Relaxed point defects in Sr4HfO6 (R-3c)

Each is one defect in a periodic cell, named by the atoms that it adds and removes. Nearby atoms may have rearranged, and its site needn't be the most stable one. Unless it was free, the lattice is the bulk crystal's, which may come from another functional.

One Sr vacancy (Hf6O36Sr23, charge -2), loosely relaxed in r2SCAN:
65
Lattice="4.9622 -8.5948 0 -4.9622 -8.5948 0 0 0 -12.1205" pbc="T T T"
Hf 0 -17.186 -11.955
O -1.019 -12.806 -11.329
O 1.685 -11.664 -11.328
O -0.657 -9.896 -11.325
Sr 1.422 -14.331 -11.083
Sr -3.202 -11.249 -11.078
Sr 1.782 -8.788 -11.081
Sr 0.004 -5.728 -11.104
O -3.211 -8.291 -10.99
O 3.829 -7.23 -10.985
O -0.612 -1.665 -10.992
Hf 0.003 -11.458 -10.097
O 1.069 -7.05 -9.308
O -1.679 -5.987 -9.309
O 0.616 -4.14 -9.307
Sr -1.658 -14.309 -9.09
Sr -1.64 -8.593 -9.091
Sr -1.655 -2.873 -9.093
O 0.618 -13.047 -8.876
O -1.677 -11.198 -8.873
O 1.069 -10.134 -8.871
Hf 0.001 -5.728 -8.083
O -0.613 -15.523 -7.198
O 3.828 -9.954 -7.192
O -3.21 -8.895 -7.194
Sr 0.003 -11.461 -7.077
Sr 1.78 -8.39 -7.098
Sr -3.204 -5.939 -7.101
Sr 1.425 -2.853 -7.104
O -0.66 -7.292 -6.858
O 1.682 -5.517 -6.855
O -1.024 -4.378 -6.854
Hf -4.958 -8.589 -6.227
O 1.053 -12.793 -5.271
O -1.68 -11.698 -5.27
O 0.637 -9.881 -5.271
Sr -1.392 -14.369 -5.06
Sr 3.222 -11.214 -5.05
Sr -1.812 -8.796 -5.057
Sr 0.002 -5.731 -5.062
O 3.28 -8.351 -4.832
O -3.901 -7.257 -4.83
O 0.634 -1.582 -4.837
Hf 0.004 -11.458 -4.05
O -1.047 -7.059 -3.244
O 1.684 -5.966 -3.244
O -0.628 -4.154 -3.243
Sr 1.757 -14.138 -3.028
Sr -4.958 -8.595 -3.031
Sr 1.448 -8.591 -3.034
Sr 1.755 -3.041 -3.032
O -0.633 -13.035 -2.822
O 1.681 -11.218 -2.818
O -1.046 -10.127 -2.82
Hf 0.004 -5.728 -2.014
O 0.636 -15.604 -1.229
O -3.902 -9.928 -1.226
O 3.278 -8.839 -1.23
Sr 0.002 -11.459 -1.004
Sr -1.812 -8.391 -1.008
Sr 3.224 -5.974 -1.007
Sr -1.395 -2.824 -1.011
O 0.636 -7.307 -0.792
O -1.678 -5.49 -0.791
O 1.054 -4.395 -0.791

One Hf vacancy (Hf5O36Sr24, charge -3, atomic moments summing to 0.9 μB), relaxed in r2SCAN:
65
Lattice="4.9622 -8.5948 0 -4.9622 -8.5948 0 0 0 -12.1205" pbc="T T T"
O -1.031 -12.78 -11.381
O 1.665 -11.689 -11.375
O -0.633 -9.901 -11.375
Sr 1.327 -14.391 -11.238
Sr -3.213 -11.147 -11.233
Sr 1.882 -8.843 -11.237
Sr 0.002 -5.736 -11.036
O -2.993 -8.126 -10.732
O 3.571 -7.119 -10.731
O -0.587 -1.934 -10.733
Hf 0 -11.458 -10.167
Sr 4.956 -8.597 -9.422
O 0.877 -7.158 -9.207
O -1.675 -5.781 -9.207
O 0.798 -4.257 -9.211
Sr -1.793 -14.063 -9.044
Sr -1.356 -8.603 -9.041
Sr -1.801 -3.119 -9.044
O 0.594 -13.045 -8.904
O -1.671 -11.179 -8.903
O 1.079 -10.153 -8.904
Hf 0.002 -5.73 -8.006
O -0.634 -15.618 -7.295
O 3.918 -9.927 -7.296
O -3.286 -8.832 -7.297
Sr 0.002 -11.458 -7.129
Sr 1.832 -8.401 -7.115
Sr -3.234 -5.981 -7.118
Sr 1.393 -2.806 -7.119
O -0.722 -7.277 -6.767
O 1.701 -5.584 -6.766
O -0.978 -4.335 -6.767
Hf -0.001 -0.001 -6.062
O 0.974 -12.858 -5.357
O -1.698 -11.601 -5.359
O 0.726 -9.914 -5.356
Sr -1.394 -14.384 -5.004
Sr 3.233 -11.208 -5.009
Sr -1.832 -8.79 -5.008
Sr 0.001 -5.729 -4.995
O 3.286 -8.357 -4.826
O -3.916 -7.264 -4.831
O 0.632 -1.573 -4.83
Hf 0 -11.46 -4.117
O -1.077 -7.036 -3.222
O 1.671 -6.01 -3.22
O -0.595 -4.143 -3.218
Sr 1.357 -8.586 -3.082
Sr -3.161 -5.48 -3.08
Sr 1.794 -3.127 -3.084
O -0.8 -12.93 -2.912
O 1.678 -11.413 -2.916
O -0.872 -10.03 -2.916
Sr -4.953 -8.594 -2.702
Hf 0 -5.733 -1.957
O 0.582 -15.253 -1.389
O -3.567 -10.072 -1.394
O 2.995 -9.069 -1.393
Sr 0.001 -11.452 -1.088
Sr -1.878 -8.348 -0.89
Sr 3.208 -6.04 -0.889
Sr -1.327 -2.801 -0.882
O 0.635 -7.288 -0.748
O -1.665 -5.503 -0.747
O 1.027 -4.406 -0.744

One interstitial O atom (Hf6O37Sr24, charge -1, atomic moments summing to 0.9 μB), loosely relaxed in r2SCAN:
67
Lattice="4.9622 -8.5948 0 -4.9622 -8.5948 0 0 0 -12.1205" pbc="T T T"
O 1.698 -11.694 -11.397
O -1.01 -12.803 -11.336
O -0.688 -9.908 -11.259
Sr 1.451 -14.311 -11.129
Sr -3.175 -11.26 -11.088
Sr 1.774 -8.84 -11.116
Sr 0.018 -5.843 -11.127
O -3.321 -8.263 -10.964
O 3.857 -7.193 -10.995
O -0.81 -1.477 -11.005
Hf 0.088 -11.513 -10.076
O 0.706 -4.327 -9.395
O 1.112 -7.142 -9.273
O -1.651 -6.102 -9.325
Sr -1.789 -14.059 -9.097
Sr -1.607 -8.733 -9.111
Sr 4.812 -8.438 -9.112
Sr -1.56 -2.947 -9.054
O 0.975 -1.827 -8.977
O 0.749 -13.122 -8.92
O 1.151 -10.177 -8.894
O -1.487 -11.426 -8.764
Hf -0.002 -5.818 -8.112
O -3.316 -8.724 -7.272
O -0.645 -15.535 -7.215
O 3.75 -9.828 -7.172
Sr 0.165 -11.511 -7.055
Sr -3.162 -5.979 -7.09
Sr 1.73 -8.375 -7.043
Sr 1.489 -2.953 -7.009
O -1.007 -4.372 -6.927
O -0.684 -7.317 -6.829
O 1.662 -5.565 -6.832
Hf 4.929 -8.57 -6.056
O -1.619 -11.712 -5.27
O 1.119 -12.799 -5.201
O 0.655 -9.873 -5.243
Sr -1.787 -8.804 -5.056
Sr -0.037 -5.705 -5.071
Sr -1.42 -14.324 -5.042
Sr 3.198 -11.219 -5.028
O 0.653 -1.577 -4.853
O 3.288 -8.311 -4.77
O -3.907 -7.246 -4.814
Hf 0.014 -11.446 -4.022
O -1.061 -7.056 -3.271
O 1.663 -5.92 -3.275
O -0.646 -4.134 -3.246
Sr 1.763 -14.116 -3.027
Sr -4.927 -8.598 -3.039
Sr 1.436 -8.571 -3.034
Sr 1.773 -3.078 -3.022
O -0.653 -13.007 -2.801
O 1.681 -11.195 -2.783
O -1.074 -10.108 -2.825
Hf -0.008 -5.726 -2.034
O 0.64 -15.588 -1.284
O 3.276 -8.776 -1.311
O -3.919 -9.937 -1.219
Sr -0.032 -11.427 -0.993
Sr -1.798 -8.37 -1.022
Sr 3.204 -5.926 -1.028
Sr -1.421 -2.847 -1.011
O 0.619 -7.349 -0.851
O -1.677 -5.512 -0.803
O 1.042 -4.422 -0.797
Hf 4.934 -8.56 -0.028

One interstitial Sr atom (Hf6O36Sr25, charge +2), loosely relaxed in r2SCAN:
67
Lattice="4.9622 -8.5948 0 -4.9622 -8.5948 0 0 0 -12.1205" pbc="T T T"
O -0.714 -9.92 -11.362
O -1.052 -12.871 -11.301
O 1.619 -11.632 -11.304
Sr 1.314 -14.33 -11.165
Sr -3.195 -11.291 -11.179
Sr 1.714 -8.866 -11.169
Sr 0.056 -5.766 -11.159
O -0.615 -1.668 -10.97
O -3.353 -8.34 -10.947
O 3.832 -7.352 -10.86
Hf -0.085 -11.51 -10.018
Sr -1.445 -8.475 -9.531
Sr -1.659 -3.262 -9.509
O -1.735 -5.982 -9.417
O 0.934 -7.15 -9.333
O 0.595 -4.247 -9.304
Sr 3.152 -5.545 -9.065
Sr -0.051 -0.137 -9.105
O -1.857 -11.244 -8.999
O 0.639 -13.036 -8.836
O 0.801 -10.113 -8.758
Hf -0.106 -5.844 -8.117
O -0.744 -15.75 -7.32
O 3.796 -10.08 -7.265
O -3.359 -8.951 -7.244
Sr 1.671 -11.673 -7.08
Sr -1.104 -10.079 -7.084
Sr 1.766 -8.297 -7.079
Sr -3.282 -6.227 -7.108
Sr 1.13 -3.038 -7.062
O -0.788 -7.436 -6.899
O -1.185 -4.469 -6.926
O 1.538 -5.605 -6.844
Hf 4.84 -8.697 -6.045
O 0.684 -10.042 -5.401
O -1.76 -11.653 -5.325
O 1.051 -12.905 -5.162
Sr -1.501 -14.325 -5.091
Sr -0.178 -5.792 -5.059
O -4.054 -7.29 -4.868
O 3.185 -8.447 -4.833
Sr -2.069 -8.749 -4.658
O 0.573 -1.58 -4.744
Sr 3.23 -11.161 -4.626
Hf -0.078 -11.514 -4.142
O 1.56 -6.039 -3.306
O -1.221 -7.046 -3.196
O -0.665 -4.159 -3.214
Sr 1.662 -14.081 -2.974
Sr 1.308 -8.628 -2.994
Sr 4.827 -8.51 -3.006
Sr 1.734 -3.112 -2.999
O -0.779 -13.034 -2.865
O -1.042 -10.099 -2.859
O 1.61 -11.26 -2.796
Hf -0.056 -5.747 -2.024
O -3.952 -9.895 -1.292
O 0.538 -15.583 -1.209
O 3.196 -8.861 -1.222
Sr -0.071 -11.488 -1.022
Sr -1.838 -8.398 -1.021
Sr 3.133 -5.954 -1.023
Sr -1.473 -2.883 -1.019
O 0.572 -7.351 -0.825
O -1.713 -5.461 -0.752
O 1.046 -4.424 -0.832
Hf 4.896 -8.605 -0.021

One interstitial Hf atom (Hf7O36Sr24, charge +4), loosely relaxed in r2SCAN:
67
Lattice="4.9622 -8.5948 0 -4.9622 -8.5948 0 0 0 -12.1205" pbc="T T T"
Hf -0.015 -0.078 -11.985
Sr -2.895 -11.283 -11.68
Sr 1.415 -14.045 -11.493
O -0.955 -12.816 -11.427
O -0.675 -9.893 -11.382
O 1.661 -11.6 -11.225
Sr 1.723 -8.699 -11.087
Sr -0.051 -5.491 -11.112
O 4.001 -7.277 -10.829
O -0.415 -1.862 -10.747
O -3.416 -8.837 -10.506
Hf -0.081 -11.434 -10.134
O 0.927 -6.922 -9.38
O -1.821 -5.871 -9.323
Sr 0.695 -15.625 -9.102
O -2.054 -11.101 -9.063
Sr -1.258 -8.563 -9.14
Sr 2.966 -5.426 -9.086
O 0.555 -3.881 -9.068
Hf 0.861 -1.726 -9.123
Sr 2.949 -11.743 -9.032
O 0.43 -13.03 -8.864
O 0.849 -10.105 -8.815
Hf -0.129 -5.726 -8.045
O -3.343 -8.91 -7.654
O -0.63 -1.52 -7.694
O -0.677 -15.612 -7.219
Sr 1.724 -8.364 -7.098
Sr -0.192 -11.467 -7.049
O -0.748 -7.298 -6.905
O 1.622 -5.633 -6.871
Sr -3.096 -5.823 -6.698
O -1.042 -4.427 -6.701
Sr 1.29 -3.207 -6.55
Hf 0.022 -0.063 -6.224
O 1.066 -12.767 -5.252
O 0.533 -9.906 -5.269
O -1.7 -11.873 -5.155
Sr -1.38 -14.441 -5.016
Sr 3.184 -11.27 -4.956
Sr -1.788 -8.876 -4.973
O 3.299 -8.598 -5.027
Sr 0.032 -5.929 -5.004
O -3.902 -7.343 -4.939
O 0.719 -1.548 -4.882
Hf 0.007 -11.511 -4.011
O -0.546 -4.21 -3.32
O -1.055 -7.141 -3.199
O 1.744 -6.135 -3.234
Sr 1.423 -8.659 -3.055
Sr 4.95 -8.6 -3.046
Sr -3.13 -5.532 -3.022
Sr 1.784 -3.107 -3.045
O 1.759 -11.215 -2.86
O -1.048 -10.168 -2.783
O -0.5 -13.109 -2.739
Hf 0.062 -5.779 -2.033
O -3.977 -9.965 -1.257
O 0.794 -15.772 -1.059
O 3.294 -8.875 -1.064
Sr -1.748 -8.373 -1.084
Sr -1.321 -2.841 -1.096
Sr 0.159 -11.379 -1.043
Sr 3.237 -6.005 -1.033
O -1.663 -5.363 -0.866
O 1.146 -4.44 -0.893
O 0.569 -7.263 -0.694

O in place of one Sr atom (Hf6O37Sr23, charge -2), loosely relaxed in r2SCAN:
66
Lattice="4.9622 -8.5948 0 -4.9622 -8.5948 0 0 0 -12.1205" pbc="T T T"
Hf 4.862 -8.555 -11.89
O -0.71 -9.95 -11.356
O -1.001 -12.842 -11.309
O 1.665 -11.631 -11.309
Sr 1.499 -14.21 -11.096
Sr -3.218 -11.263 -11.086
Sr 1.672 -8.838 -11.095
O 3.505 -7.255 -11.089
Sr 0.058 -5.768 -11.095
O -3.015 -8.576 -10.996
O -0.616 -1.684 -10.981
Hf -0.041 -11.457 -10.071
O -4.023 -7.846 -10.142
O 1.034 -7.09 -9.257
O -1.655 -5.961 -9.331
O 0.635 -4.152 -9.297
Sr 3.301 -11.454 -9.077
Sr 3.332 -5.802 -9.126
Sr -1.637 -8.587 -8.953
O 0.608 -13.043 -8.865
O -1.699 -11.185 -8.852
O 1.033 -10.133 -8.852
Hf 0 -5.721 -8.083
O -0.623 -15.54 -7.164
O 3.81 -9.955 -7.165
Sr -0.009 -11.474 -7.066
O -3.211 -8.941 -7.109
Sr 1.771 -8.395 -7.085
Sr -3.225 -5.953 -7.129
Sr 1.413 -2.865 -7.082
O -0.712 -7.283 -6.847
O 1.667 -5.545 -6.828
O -1.022 -4.372 -6.847
Hf 4.951 -8.603 -6.18
O 1.052 -12.795 -5.266
O -1.692 -11.721 -5.255
O 0.611 -9.883 -5.256
Sr -0.027 -5.744 -5.054
Sr -1.416 -14.377 -5.041
Sr 3.212 -11.218 -5.037
Sr -1.83 -8.804 -5.026
O 3.269 -8.361 -4.793
O -3.919 -7.252 -4.8
O 0.606 -1.589 -4.774
Hf -0.01 -11.471 -4.042
O -1.095 -7.064 -3.231
O 1.657 -5.993 -3.244
O -0.653 -4.173 -3.241
Sr 0.006 -17.167 -2.985
Sr 1.763 -14.114 -3.035
Sr 1.446 -8.609 -3.024
Sr 1.729 -3.047 -3.023
O -0.612 -13.069 -2.82
O 1.669 -11.224 -2.81
O -1.071 -10.151 -2.808
Hf -0.013 -5.74 -2.01
O -3.94 -9.94 -1.216
O 3.283 -8.852 -1.213
O 0.677 -15.63 -1.077
Sr -1.818 -8.421 -1.089
Sr -0.006 -11.488 -1.001
Sr 3.193 -5.96 -1.02
Sr -1.379 -2.81 -1.004
O 0.57 -7.352 -0.821
O -1.665 -5.448 -0.769
O 1.076 -4.43 -0.799

O in place of one Sr atom (Hf6O37Sr23, charge -4), loosely relaxed in r2SCAN:
66
Lattice="4.9622 -8.5948 0 -4.9622 -8.5948 0 0 0 -12.1205" pbc="T T T"
O -0.583 -9.93 -11.45
O -0.961 -12.868 -11.327
O 1.724 -11.678 -11.338
O -3.183 -8.352 -11.165
Sr 1.801 -8.818 -11.097
O 3.82 -7.288 -11.128
Sr 0.069 -5.731 -11.086
O -0.58 -1.679 -11.058
Sr -3.184 -11.239 -11.042
Sr 1.44 -14.427 -10.946
Hf 0.02 -11.417 -10.109
O -1.599 -5.855 -9.354
O 1.172 -6.998 -9.272
O 0.662 -4.11 -9.298
Sr -1.43 -14.51 -9.143
Sr -1.599 -2.854 -9.133
O -1.68 -11.127 -9.027
Sr -1.917 -8.489 -9.001
O 1.125 -10.125 -8.893
O 0.592 -12.936 -8.815
O -4.042 -7.408 -8.485
Hf 0.076 -5.709 -8.083
O 3.984 -9.879 -7.3
Sr -0.215 -11.316 -7.107
O 3.759 -6.97 -7.055
Sr -3.098 -5.613 -7.142
O -2.913 -9.349 -7.016
Sr 1.796 -8.386 -7.005
Hf -4.713 -8.343 -6.867
O -0.758 -7.208 -6.89
O -1.013 -4.281 -6.892
Sr 1.299 -2.956 -6.892
O 1.532 -5.479 -6.681
O 1.109 -12.715 -5.304
O 0.497 -9.878 -5.254
O -1.685 -11.852 -5.217
O -3.94 -7.299 -5.174
Sr 3.232 -11.047 -5.08
Sr -1.532 -14.474 -4.999
Sr -1.851 -8.856 -4.985
Sr -0.169 -5.708 -5.028
O 0.607 -1.885 -4.655
O 3.039 -8.448 -4.649
Hf -0.011 -11.521 -4.07
Sr -0.007 -0.042 -3.266
O -1.124 -7.115 -3.194
O 1.579 -5.953 -3.237
O -0.8 -4.256 -3.158
Sr 1.762 -14.13 -3.017
Sr 1.374 -8.66 -2.973
Sr 1.757 -3.133 -2.989
O -0.598 -13.129 -2.833
O 1.652 -11.267 -2.809
O -1.069 -10.217 -2.792
Hf -0.049 -5.764 -1.97
O 0.609 -15.65 -1.372
O -3.923 -9.97 -1.325
O 3.272 -8.908 -1.307
Sr 3.229 -6.031 -1.068
Sr 0.031 -11.561 -1.013
Sr -1.789 -8.457 -1.044
Sr -1.399 -2.849 -1.041
O 0.662 -7.327 -0.766
O 1.031 -4.413 -0.784
O -1.701 -5.563 -0.706
Hf 0.022 -0.044 0

O in place of one Sr atom (Hf6O37Sr23, charge -1, atomic moments summing to 0.9 μB), loosely relaxed in r2SCAN:
66
Lattice="4.9622 -8.5948 0 -4.9622 -8.5948 0 0 0 -12.1205" pbc="T T T"
Hf 4.89 -8.609 -11.937
O -0.994 -12.879 -11.299
O 1.649 -11.613 -11.309
O -0.763 -9.952 -11.323
Sr 1.521 -14.211 -11.103
Sr -3.217 -11.286 -11.059
Sr 1.622 -8.854 -11.067
O 3.524 -7.284 -11.141
Sr 0.052 -5.764 -11.1
O -3.034 -8.516 -10.955
O -0.615 -1.692 -10.984
Hf -0.04 -11.488 -10.053
O -4.075 -7.848 -10.132
O 1.052 -7.091 -9.27
O -1.652 -5.994 -9.33
O 0.628 -4.156 -9.303
Sr 3.302 -11.456 -9.066
Sr 3.306 -5.775 -9.077
O 0.628 -13.048 -8.864
Sr -1.555 -8.617 -8.93
O -1.703 -11.236 -8.841
O 0.991 -10.122 -8.85
Hf -0.001 -5.721 -8.085
O -0.617 -15.537 -7.176
O 3.802 -9.953 -7.171
O -3.208 -8.936 -7.133
Sr 1.769 -8.394 -7.065
Sr -3.213 -5.962 -7.131
Sr 1.422 -2.873 -7.08
Sr 0 -11.487 -7.048
O -1.021 -4.378 -6.855
O -0.689 -7.294 -6.848
O 1.679 -5.539 -6.846
Hf -0.007 -0.011 -6.204
O 1.061 -12.789 -5.245
O -1.69 -11.722 -5.241
O 0.61 -9.881 -5.245
Sr -1.401 -14.37 -5.052
Sr -0.018 -5.741 -5.058
Sr 3.21 -11.214 -5.038
Sr -1.832 -8.808 -5.031
O 3.268 -8.35 -4.804
O -3.915 -7.251 -4.811
O 0.61 -1.575 -4.785
Hf -0.008 -11.467 -4.029
O -1.074 -7.069 -3.231
O 1.67 -5.983 -3.246
O -0.654 -4.171 -3.24
Sr 1.415 -8.594 -3.056
Sr -0.005 -17.14 -3.027
Sr 1.775 -14.111 -3.046
Sr 1.723 -3.045 -3.043
O -0.596 -13.066 -2.808
O 1.666 -11.194 -2.787
O -1.09 -10.148 -2.798
Hf 0.001 -5.732 -2.017
O -3.991 -9.923 -1.211
O 3.276 -8.814 -1.182
O 0.697 -15.644 -1.082
Sr -1.819 -8.392 -1.098
Sr 3.205 -5.922 -1.064
Sr -0.027 -11.473 -0.991
Sr -1.4 -2.845 -1.001
O 0.571 -7.359 -0.817
O -1.656 -5.44 -0.775
O 1.091 -4.424 -0.802

O in place of one Sr atom (Hf6O37Sr23, charge -3, atomic moments summing to 0.9 μB), loosely relaxed in r2SCAN:
66
Lattice="4.9622 -8.5948 0 -4.9622 -8.5948 0 0 0 -12.1205" pbc="T T T"
Hf 0.002 -0.02 -12.05
O -0.623 -9.92 -11.413
O -0.991 -12.841 -11.343
O 1.7 -11.688 -11.334
Sr -3.199 -11.266 -11.091
Sr 1.769 -8.795 -11.098
O -3.206 -8.314 -11.105
O 3.81 -7.257 -11.079
Sr 0.003 -5.741 -11.116
Sr 1.4 -14.364 -11.04
O -0.598 -1.68 -11.044
Hf -0.002 -11.423 -10.106
O 1.116 -7.038 -9.324
O -1.669 -5.928 -9.348
O 0.637 -4.158 -9.326
Sr -1.598 -14.375 -9.161
Sr -1.63 -2.874 -9.125
O -1.71 -11.172 -8.982
Sr -1.965 -8.538 -8.981
O 1.105 -10.139 -8.896
O 0.568 -12.981 -8.835
O -4.222 -7.591 -8.198
Hf 0.012 -5.766 -8.114
O 3.891 -9.965 -7.24
Sr -0.149 -11.334 -7.096
Sr 1.824 -8.399 -7.083
O 3.959 -6.943 -7.116
Sr -3.171 -5.705 -7.098
O -2.976 -9.352 -6.971
Sr 1.37 -3.011 -7.021
O -0.736 -7.28 -6.901
O -0.99 -4.361 -6.875
O 1.611 -5.567 -6.798
Hf -4.802 -8.569 -6.45
O 1.071 -12.72 -5.314
O -1.692 -11.817 -5.216
O 0.562 -9.861 -5.248
Sr 3.241 -11.128 -5.079
Sr -0.076 -5.767 -5.067
Sr -1.45 -14.413 -5.01
Sr -1.809 -8.837 -4.983
O -3.902 -7.246 -4.998
O 3.237 -8.404 -4.836
O 0.601 -1.647 -4.789
Hf 0 -11.494 -4.056
O 1.648 -5.994 -3.263
O -0.668 -4.194 -3.251
Sr 0.004 -17.174 -3.151
O -1.088 -7.082 -3.224
Sr 1.728 -3.057 -3.054
Sr 1.451 -8.622 -3.048
Sr -3.193 -5.538 -3.028
O -0.59 -13.096 -2.832
O 1.679 -11.244 -2.824
O -1.062 -10.18 -2.804
Hf -0.01 -5.747 -2.018
O 0.621 -15.611 -1.298
O -3.925 -9.94 -1.305
O 3.277 -8.87 -1.302
Sr 0.026 -11.515 -1.016
Sr -1.796 -8.431 -1.031
Sr 3.226 -5.992 -1.045
Sr -1.394 -2.839 -1.039
O 0.642 -7.316 -0.803
O -1.688 -5.503 -0.794
O 1.048 -4.408 -0.81

O in place of one Sr atom (Hf6O37Sr23, charge +1, atomic moments summing to 0.9 μB), loosely relaxed in r2SCAN:
66
Lattice="4.9622 -8.5948 0 -4.9622 -8.5948 0 0 0 -12.1205" pbc="T T T"
Hf 4.816 -8.642 -12.024
O -1.088 -12.797 -11.296
O 1.607 -11.671 -11.333
O -0.744 -9.853 -11.287
Sr 1.424 -14.284 -11.066
Sr 1.731 -8.822 -11.071
Sr 0.051 -5.698 -11.128
Sr -3.229 -11.246 -11.025
O 3.774 -7.25 -11.036
O -0.705 -1.703 -11.047
O -3.494 -8.475 -10.334
Hf -0.047 -11.49 -10.069
O -1.674 -6.025 -9.389
O 1.014 -7.097 -9.308
O 0.606 -4.143 -9.288
Sr 3.274 -11.458 -9.094
Sr -1.252 -8.605 -9.095
O -4.262 -8.199 -9.113
Sr 3.287 -5.767 -9.103
O 0.603 -13.059 -8.897
O 1.011 -10.111 -8.872
O -1.68 -11.178 -8.791
Hf -0.045 -5.712 -8.117
O -3.528 -8.645 -7.916
O 3.78 -9.964 -7.164
Sr -3.228 -5.967 -7.186
O -0.717 -15.488 -7.117
Sr 0.043 -11.518 -7.057
Sr 1.718 -8.383 -7.11
Sr 1.43 -2.93 -7.124
O -0.734 -7.354 -6.894
O 1.607 -5.521 -6.851
O -1.095 -4.409 -6.888
Hf 4.804 -8.563 -6.182
O -1.657 -11.731 -5.264
O 1.078 -12.833 -5.212
O 0.687 -9.914 -5.247
Sr 3.176 -11.27 -5.068
Sr -0.084 -5.763 -5.078
Sr -1.473 -14.302 -5.042
O -4.098 -10.029 -5.021
Sr -1.715 -8.829 -4.984
O -3.805 -7.318 -4.976
O 3.369 -8.393 -4.768
Hf 0.017 -11.477 -4.021
O 1.658 -5.981 -3.297
O -0.618 -4.129 -3.275
O -1.097 -7.067 -3.223
Sr 1.783 -14.085 -2.998
Sr -3.158 -11.709 -3.028
Sr -4.798 -8.608 -3.029
Sr 1.497 -8.605 -3.029
O -0.657 -13.048 -2.789
O 1.659 -11.247 -2.769
O -1.073 -10.113 -2.845
Hf 0.023 -5.725 -2.041
O 3.365 -8.848 -1.302
O 0.802 -15.715 -1.09
O -3.781 -9.868 -1.078
Sr -1.735 -8.358 -1.079
Sr -0.084 -11.43 -0.985
Sr 3.195 -5.939 -1.001
Sr -1.465 -2.9 -1.011
O 0.679 -7.302 -0.825
O -1.652 -5.473 -0.797
O 1.09 -4.387 -0.848

O in place of one Hf atom (Hf5O37Sr24, charge -2), loosely relaxed in r2SCAN:
66
Lattice="4.9622 -8.5948 0 -4.9622 -8.5948 0 0 0 -12.1205" pbc="T T T"
O -1.18 -12.666 -11.381
O 1.619 -11.883 -11.397
Sr -3.197 -11.032 -11.327
O -0.537 -9.846 -11.338
Sr 1.29 -14.545 -11.238
Sr 0 -5.707 -11.064
Sr 1.783 -8.689 -10.986
O -0.952 -1.648 -10.925
O -3.045 -8.321 -10.717
O 3.652 -7.012 -10.672
Hf -0.004 -11.478 -10.172
Sr -0.01 -17.091 -9.335
O 0.6 -4.107 -9.266
O 0.92 -7.077 -9.219
O -1.7 -5.843 -9.239
Sr -1.821 -13.996 -9.024
Sr 3.099 -11.778 -9.033
Sr -1.399 -8.599 -9.04
O 0.605 -13.036 -8.882
O -1.658 -11.183 -8.884
O 1.113 -10.147 -8.924
Hf -0.039 -5.699 -8.029
O 3.927 -9.908 -7.325
O -3.295 -8.787 -7.279
O -0.665 -15.606 -7.23
Sr 0.024 -11.441 -7.123
Sr 1.829 -8.37 -7.107
Sr -3.233 -5.986 -7.088
Sr 1.407 -2.787 -7.135
O -0.679 -7.26 -6.785
O 1.666 -5.452 -6.808
O -1.091 -4.348 -6.809
Hf 0.003 -0.009 -6.032
O 0.791 -9.897 -5.369
O 1.016 -12.849 -5.327
O -1.652 -11.564 -5.349
Sr -1.39 -14.367 -4.997
Sr 3.212 -11.22 -5.038
Sr -1.79 -8.799 -5.028
Sr -0.015 -5.686 -5.028
O 0.624 -1.615 -4.855
O -3.893 -7.308 -4.779
O 3.317 -8.381 -4.748
Hf 0.031 -11.448 -4.112
O -0.983 -7.078 -3.264
O 1.701 -5.978 -3.268
O -0.64 -4.185 -3.214
Sr 1.352 -8.593 -3.15
Sr -3.177 -5.536 -3.095
Sr 1.809 -3.152 -3.133
O -0.753 -9.969 -2.958
O -0.762 -12.893 -2.908
O 1.732 -11.303 -2.862
Sr -4.844 -8.658 -2.699
Hf 0.06 -5.777 -2
O -3.315 -10.074 -1.508
O 0.565 -15.306 -1.432
Sr -0.066 -11.395 -1.083
Sr -1.52 -3.108 -1.038
O 3.204 -9.17 -0.924
Sr -1.819 -8.329 -0.886
O 0.81 -7.289 -0.788
Sr 3.264 -6.005 -0.828
O -1.643 -5.652 -0.78
O 0.921 -4.351 -0.764
O 4.397 -9.56 -0.081

O in place of one Hf atom (Hf5O37Sr24, charge -4), loosely relaxed in r2SCAN:
66
Lattice="4.9622 -8.5948 0 -4.9622 -8.5948 0 0 0 -12.1205" pbc="T T T"
O -0.987 -12.746 -11.394
O 1.659 -11.665 -11.406
Sr -3.15 -11.152 -11.26
O -0.63 -9.879 -11.324
Sr 1.315 -14.415 -11.204
Sr 1.817 -8.751 -11.178
Sr 0.025 -5.693 -10.985
O -2.996 -8.12 -10.666
O 3.54 -7.064 -10.668
O -0.467 -2.149 -10.64
Hf 0.029 -11.448 -10.165
Sr 4.925 -8.652 -9.523
O 0.812 -7.22 -9.183
O -1.649 -5.724 -9.167
O 0.933 -4.352 -9.125
Sr -1.748 -14.072 -8.986
Sr -1.38 -8.612 -9.02
Sr -1.789 -3.136 -8.991
O 0.627 -13.05 -8.912
O -1.633 -11.183 -8.882
O 1.125 -10.167 -8.895
Hf 0.028 -5.762 -7.97
O -0.578 -15.608 -7.268
O 3.925 -9.924 -7.298
O -3.283 -8.867 -7.282
Sr 0.029 -11.489 -7.136
Sr 1.85 -8.415 -7.128
Sr -3.207 -6.009 -7.118
Sr 1.412 -2.816 -7.135
O -0.886 -4.286 -6.752
O -0.797 -7.245 -6.711
O 1.708 -5.724 -6.698
Hf 0.006 -0.014 -6.065
O -1.665 -11.726 -5.378
O 0.702 -9.915 -5.419
O 1.095 -12.836 -5.348
Sr -1.4 -14.43 -4.979
Sr 3.257 -11.203 -4.987
Sr -1.862 -8.804 -5.016
Sr -0.025 -5.685 -4.974
O 3.264 -8.397 -4.877
O -3.925 -7.276 -4.808
O 0.66 -1.591 -4.825
Hf 0.023 -11.479 -4.137
Sr 1.244 -8.555 -3.306
O -1.067 -7.038 -3.229
O 1.657 -5.989 -3.22
O -0.61 -4.14 -3.168
Sr 1.819 -3.16 -3.078
O -0.873 -10.034 -3.026
Sr -3.141 -5.47 -3.039
O -0.711 -12.942 -2.901
O 1.69 -11.258 -2.905
Sr -4.881 -8.657 -2.623
Hf 0.015 -5.77 -1.923
O 2.853 -8.354 -1.65
O 0.703 -15.305 -1.383
O -3.392 -10.144 -1.397
Sr -0.04 -11.344 -1.096
Sr 3.315 -6.025 -0.884
Sr -1.955 -8.283 -0.8
Sr -1.284 -2.978 -0.764
O 3.624 -9.212 -0.707
O 0.493 -7.298 -0.672
O -1.659 -5.479 -0.715
O 1.066 -4.454 -0.736
